Relaxed surfaces of Sc2Hf3P3B (P63/mcm)

Miller indices refer to the conventional cell with roughly a = 7.8 Å, c = 5.5 Å. A slab's termination, or an adsorbate's site, needn't be the most stable one. Unless it was free, the lattice is the bulk crystal's, which may come from another functional.

A (10-10) slab (4 B, 12 Hf, 12 P and 8 Sc atoms), relaxed in PBEsol:
36
Lattice="5.3666 0 0 0 7.7163 0 0 0 26.9977" pbc="T T F"
P 4.025 1.609 7.55
P 1.342 6.107 7.55
Sc 0 3.858 7.962
Sc 2.683 3.858 7.962
Hf 1.342 0.912 8.476
Hf 4.025 6.805 8.476
B 0 0 10.144
B 2.683 0 10.144
P 1.342 3.048 10.146
P 4.025 4.668 10.146
Hf 4.025 1.93 10.196
Hf 1.342 5.786 10.196
Hf 1.342 0.956 11.82
Hf 4.025 6.76 11.82
Sc 0 3.858 12.375
Sc 2.683 3.858 12.375
P 4.025 1.535 12.829
P 1.342 6.181 12.829
P 1.342 2.323 14.169
P 4.025 5.393 14.169
Sc 0 0 14.622
Sc 2.683 0 14.622
Hf 4.025 2.902 15.178
Hf 1.342 4.815 15.178
Hf 1.342 1.928 16.802
Hf 4.025 5.788 16.802
P 4.025 0.81 16.852
B 0 3.858 16.854
B 2.683 3.858 16.854
P 1.342 6.906 16.852
Hf 4.025 2.946 18.522
Hf 1.342 4.77 18.522
Sc 0 0 19.036
Sc 2.683 0 19.036
P 1.342 2.249 19.447
P 4.025 5.468 19.447

A (0001) slab (8 B, 24 Hf, 24 P and 16 Sc atoms), relaxed in PBEsol:
72
Lattice="7.7163 0 0 0 13.365 0 0 0 25.7331" pbc="T T F"
Sc 3.952 2.202 7.397
Sc 0.004 4.378 7.374
B 3.794 6.668 8.149
P 1.538 2.596 8.488
P 5.457 3.921 8.597
P 0.773 6.534 8.609
P 4.694 0.083 8.722
P 1.473 10.862 8.838
Hf 5.825 6.686 8.948
P 5.411 9.379 8.883
Hf 2.896 4.881 8.977
Hf 2.943 8.473 8.966
Hf 1.899 0.055 9.079
Hf 6.802 1.659 9.08
Hf 6.773 11.786 9.072
Sc 0.035 8.894 9.928
Sc 3.857 11.205 9.986
B 3.849 6.693 10.059
Sc 3.87 2.255 10.174
Sc 7.706 4.397 10.153
B 0.01 0.016 10.342
P 3.057 0.003 11.51
P 6.172 2.657 11.534
P 2.328 4.021 11.496
Hf 4.829 5.026 11.542
Hf 1.949 6.687 11.504
P 6.947 6.678 11.455
Hf 4.84 8.358 11.512
P 2.333 9.345 11.459
P 6.182 10.708 11.501
Hf 5.746 0 11.608
Hf 0.978 11.647 11.588
Hf 0.979 1.694 11.667
Sc 0.009 8.898 12.801
Sc 3.863 11.137 12.844
Sc 3.849 2.215 12.932
Sc 7.711 4.455 12.89
B 3.866 6.676 12.872
B 7.708 13.358 12.861
Hf 2.88 4.965 14.145
Hf 5.829 6.682 14.125
Hf 2.879 8.376 14.066
Hf 1.909 0.004 14.229
Hf 6.734 1.676 14.221
P 5.393 4.025 14.232
P 0.801 6.686 14.223
P 5.403 9.339 14.199
P 1.53 10.704 14.237
Hf 6.746 11.709 14.191
P 1.525 2.663 14.275
P 4.627 13.36 14.278
B 3.848 6.698 15.391
Sc 7.705 8.938 15.559
Sc 3.869 11.079 15.58
B 0.009 0.01 15.674
Sc 0.001 4.523 15.747
Sc 3.823 2.212 15.805
Hf 4.801 5.104 16.662
Hf 1.959 6.737 16.654
Hf 4.772 8.341 16.653
Hf 5.749 0.004 16.786
Hf 0.915 1.79 16.767
P 6.164 2.696 16.85
Hf 0.962 11.563 16.756
P 2.385 4.179 16.895
P 6.881 6.765 17.011
P 6.117 10.604 17.136
P 3.085 13.216 17.124
P 2.32 9.278 17.245
B 0.065 13.35 17.585
Sc 7.622 8.885 18.336
Sc 3.854 11.061 18.359

A (11-22) slab (10 B, 30 Hf, 30 P and 20 Sc atoms), relaxed in PBEsol:
90
Lattice="9.399 0 0 0 13.365 0 0 0 25.113" pbc="T T F"
P 0.146 0 7.667
Hf 4.875 1.613 7.86
Hf 4.875 11.752 7.86
B 6.425 0 7.991
Sc 1.452 2.187 7.956
P 8.918 4.077 7.988
Sc 6.279 4.431 7.981
Sc 6.279 8.934 7.981
P 8.918 9.288 7.988
Sc 1.452 11.178 7.956
P 3.647 3.963 8.249
Hf 3.972 6.683 8.161
P 3.647 9.402 8.249
Hf 8.911 6.683 8.355
B 1.787 6.683 8.625
P 3.094 0 8.76
Hf 7.904 1.661 8.803
Hf 7.904 11.704 8.803
P 6.365 6.683 9.358
Hf 1.618 4.832 9.805
Hf 1.618 8.533 9.805
P 5.842 2.657 10.118
B 2.987 6.683 10.11
P 5.842 10.708 10.118
Sc 3.156 2.202 10.306
Sc 3.156 11.163 10.306
Hf 0.869 0 10.357
Hf 5.579 0 10.391
Sc 7.796 4.511 10.374
Sc 7.796 8.854 10.374
B 7.913 0 10.463
P 0.469 2.604 10.565
P 0.469 10.761 10.565
Hf 4.712 5.062 10.855
Hf 4.712 8.303 10.855
P 9.237 6.683 11.016
P 3.297 0 11.886
Hf 7.839 1.685 12.058
Hf 7.839 11.68 12.058
P 2.697 4.049 12.312
P 2.697 9.316 12.312
Hf 2.352 6.683 12.435
B 0 0 12.556
Sc 4.699 2.26 12.556
Sc 0 4.441 12.556
B 4.699 6.683 12.556
Sc 0 8.924 12.556
Sc 4.699 11.105 12.556
Hf 7.047 6.683 12.678
P 6.702 4.049 12.801
P 6.702 9.316 12.801
Hf 1.56 1.685 13.055
Hf 1.56 11.68 13.055
P 6.102 0 13.227
P 0.162 6.683 14.097
Hf 4.687 5.062 14.258
Hf 4.687 8.303 14.258
P 8.93 2.604 14.548
P 8.93 10.761 14.548
B 1.486 0 14.65
Hf 3.82 0 14.721
Sc 1.603 4.511 14.739
Sc 1.603 8.854 14.739
Hf 8.53 0 14.756
Sc 6.243 2.202 14.807
Sc 6.243 11.163 14.807
P 3.557 2.657 14.995
B 6.412 6.683 15.003
P 3.557 10.708 14.995
Hf 7.781 4.832 15.308
Hf 7.781 8.533 15.308
P 3.034 6.683 15.755
Hf 1.495 1.661 16.31
Hf 1.495 11.704 16.31
P 6.305 0 16.353
B 7.612 6.683 16.488
Hf 0.488 6.683 16.758
P 5.752 3.963 16.864
P 5.752 9.402 16.864
Hf 5.427 6.683 16.952
B 2.974 0 17.122
P 0.481 4.077 17.125
Sc 3.12 4.431 17.132
Sc 3.12 8.934 17.132
P 0.481 9.288 17.125
Sc 7.947 2.187 17.157
Sc 7.947 11.178 17.157
Hf 4.524 1.613 17.253
Hf 4.524 11.752 17.253
P 9.253 0 17.446

A (10-12) slab (10 B, 30 Hf, 30 P and 20 Sc atoms), relaxed in PBEsol:
90
Lattice="7.7163 0 0 0 14.4022 0 0 0 27.4502" pbc="T T F"
P 2.47 9.867 7.722
P 1.377 2.774 7.795
Sc 3.359 12.217 8.052
B 0.945 12.862 8.105
Sc 0.112 4.981 8.17
Hf 4.784 9.108 8.322
Hf 6.766 1.948 8.356
P 4.636 0.411 8.619
P 6.916 7.619 8.652
Sc 0.179 10.466 8.716
Hf 1.838 0.479 8.878
Sc 3.735 2.996 8.891
Hf 1.923 7.74 8.968
Hf 6.786 13.421 9.421
Hf 4.814 6.226 9.551
P 2.35 5.285 9.715
P 5.402 11.143 9.767
P 6.121 3.932 9.928
P 1.513 12.47 9.926
B 7.683 1.029 10.121
B 3.853 8.213 10.11
Hf 0.947 3.111 10.646
Hf 2.883 10.288 10.618
Sc 3.905 13.289 10.74
Sc 7.678 6.105 10.78
P 3.044 1.51 11.193
P 0.78 8.723 11.206
Hf 5.741 1.562 11.29
Hf 5.811 8.753 11.255
Sc 3.89 4.076 11.573
Sc 7.598 11.257 11.567
Hf 2.85 7.135 11.918
Hf 0.97 14.357 11.935
P 5.387 6.237 12.206
P 6.152 13.427 12.211
B 3.848 9.203 12.414
B 7.698 2.013 12.467
P 1.516 4.95 12.708
P 2.32 12.149 12.707
Hf 6.74 4.062 13.134
Hf 4.779 11.24 13.161
Sc 7.687 7.136 13.325
Sc 3.844 14.336 13.3
Hf 1.925 2.5 13.725
P 4.644 2.5 13.725
Hf 1.915 9.701 13.725
P 6.898 9.701 13.725
Sc 7.687 12.265 14.125
Sc 3.844 5.066 14.15
Hf 6.74 0.937 14.316
Hf 4.779 8.161 14.289
P 1.516 0.049 14.742
P 2.32 7.252 14.743
B 7.698 2.987 14.983
B 3.848 10.198 15.036
P 6.152 5.975 15.239
P 5.387 13.164 15.244
Hf 0.97 5.045 15.515
Hf 2.85 12.266 15.532
Sc 3.89 0.923 15.877
Sc 7.598 8.144 15.883
Hf 5.741 3.437 16.161
Hf 5.811 10.649 16.196
P 0.78 10.678 16.245
P 3.044 3.489 16.257
Sc 3.905 6.112 16.71
Sc 7.678 13.296 16.671
Hf 0.947 1.888 16.804
Hf 2.883 9.113 16.832
B 7.683 3.97 17.329
B 3.853 11.189 17.34
P 6.121 1.067 17.522
P 1.513 6.931 17.524
P 5.402 8.258 17.683
P 2.35 14.116 17.735
Hf 4.814 13.175 17.899
Hf 6.786 5.981 18.029
Hf 1.923 11.661 18.482
Sc 3.735 2.003 18.559
Hf 1.838 4.521 18.572
Sc 0.179 8.935 18.734
P 4.636 4.588 18.831
P 6.916 11.783 18.798
Hf 6.766 3.052 19.094
Hf 4.784 10.293 19.129
Sc 0.112 0.018 19.28
B 0.945 6.539 19.345
Sc 3.359 7.184 19.398
P 1.377 2.225 19.655
P 2.47 9.534 19.728
